Relaxed surfaces of Nb3As (Pm-3n)

Miller indices refer to the conventional cell with roughly a = 5.2 Å. A slab's termination, or an adsorbate's site, needn't be the most stable one. Unless it was free, the lattice is the bulk crystal's, which may come from another functional.

A (211) slab (8 As and 24 Nb atoms), relaxed in r2SCAN:
32
Lattice="7.2476 0 0 0 8.8765 0 0 0 22.1027" pbc="T T F"
Nb 2.6 3.807 7.636
Nb 4.647 8.245 7.636
Nb 1.953 0.499 7.943
Nb 5.295 4.938 7.943
As 7.207 2.925 8.036
As 0.041 7.363 8.036
Nb 4.397 2.267 8.497
Nb 2.851 6.706 8.497
Nb 6.286 0.739 9.45
Nb 0.961 5.177 9.45
Nb 1.862 2.206 9.942
Nb 5.386 6.644 9.942
As 3.618 0.011 10.105
As 3.63 4.45 10.105
Nb 6.334 3.728 10.549
Nb 0.914 8.166 10.549
Nb 4.538 2.19 11.553
Nb 2.71 6.628 11.553
As 7.242 1.468 11.998
As 0.006 5.906 11.998
Nb 1.762 3.712 12.161
Nb 5.486 8.15 12.161
Nb 2.662 0.741 12.653
Nb 4.585 5.179 12.653
Nb 6.475 3.65 13.606
Nb 0.773 8.089 13.606
As 3.665 2.993 14.067
As 3.583 7.431 14.067
Nb 5.576 0.98 14.16
Nb 1.671 5.418 14.16
Nb 1.024 2.111 14.467
Nb 6.224 6.549 14.467

A (211) slab with O added as an adsorbate (8 As, 24 Nb and 1 O atoms), relaxed in r2SCAN with the first 16 atoms held:
33
Lattice="7.2476 0 0 0 8.8765 0 0 0 22.1027" pbc="T T F"
Nb 2.6 3.807 6.386
Nb 4.647 8.245 6.386
Nb 1.953 0.499 6.693
Nb 5.295 4.938 6.693
As 7.207 2.925 6.786
As 0.041 7.363 6.786
Nb 4.397 2.267 7.247
Nb 2.851 6.706 7.247
Nb 6.286 0.739 8.2
Nb 0.961 5.177 8.2
Nb 1.862 2.206 8.692
Nb 5.386 6.644 8.692
As 3.618 0.011 8.855
As 3.63 4.45 8.855
Nb 6.334 3.728 9.299
Nb 0.914 8.166 9.299
Nb 4.538 2.207 10.302
Nb 2.708 6.625 10.301
As 7.232 5.926 10.738
As 7.234 1.478 10.751
Nb 1.756 3.73 10.945
Nb 5.462 8.169 10.902
Nb 2.66 0.743 11.377
Nb 4.598 5.18 11.394
Nb 0.759 8.092 12.322
Nb 6.505 3.623 12.441
As 3.694 2.981 12.814
As 3.56 7.453 12.82
Nb 5.605 0.952 12.918
Nb 1.641 5.507 12.955
Nb 1.098 1.994 13.224
Nb 6.104 6.511 13.269
O 7.192 4.942 13.962

A (211) slab (8 As and 24 Nb atoms), relaxed in HSE06+D4 with the first 16 atoms held:
32
Lattice="7.2476 0 0 0 8.8765 0 0 0 22.1027" pbc="T T F"
Nb 2.6 3.807 6.386
Nb 4.647 8.245 6.386
Nb 1.953 0.499 6.693
Nb 5.295 4.938 6.693
As 7.207 2.925 6.786
As 0.041 7.363 6.786
Nb 4.397 2.267 7.247
Nb 2.851 6.706 7.247
Nb 6.286 0.739 8.2
Nb 0.961 5.177 8.2
Nb 1.862 2.206 8.692
Nb 5.386 6.644 8.692
As 3.618 0.011 8.855
As 3.63 4.45 8.855
Nb 6.334 3.728 9.299
Nb 0.914 8.166 9.299
Nb 4.547 2.185 10.265
Nb 2.7 6.624 10.265
As 0.005 1.477 10.707
As 7.243 5.915 10.707
Nb 1.756 3.732 10.894
Nb 5.492 8.17 10.894
Nb 2.66 0.743 11.356
Nb 4.588 5.182 11.356
Nb 6.492 3.663 12.288
Nb 0.756 8.101 12.288
As 3.679 2.982 12.718
As 3.569 7.42 12.718
Nb 5.625 1.027 12.867
Nb 1.623 5.465 12.867
Nb 1.032 2.099 13.159
Nb 6.216 6.537 13.159

A (211) slab with O added as an adsorbate (8 As, 24 Nb and 1 O atoms), relaxed in HSE06+D4 with the first 16 atoms held:
33
Lattice="7.2476 0 0 0 8.8765 0 0 0 22.1027" pbc="T T F"
Nb 2.6 3.807 6.386
Nb 4.647 8.245 6.386
Nb 1.953 0.499 6.693
Nb 5.295 4.938 6.693
As 7.207 2.925 6.786
As 0.041 7.363 6.786
Nb 4.397 2.267 7.247
Nb 2.851 6.706 7.247
Nb 6.286 0.739 8.2
Nb 0.961 5.177 8.2
Nb 1.862 2.206 8.692
Nb 5.386 6.644 8.692
As 3.618 0.011 8.855
As 3.63 4.45 8.855
Nb 6.334 3.728 9.299
Nb 0.914 8.166 9.299
Nb 4.547 2.202 10.261
Nb 2.696 6.622 10.264
As 7.24 1.481 10.711
As 7.225 5.924 10.7
Nb 1.75 3.74 10.916
Nb 5.47 8.188 10.892
Nb 2.655 0.75 11.331
Nb 4.588 5.182 11.349
Nb 0.753 8.095 12.255
Nb 6.51 3.639 12.365
As 3.703 2.978 12.715
As 3.549 7.438 12.725
Nb 5.631 1.003 12.862
Nb 1.605 5.544 12.894
Nb 1.105 1.99 13.163
Nb 6.095 6.498 13.191
O 7.184 4.956 13.897
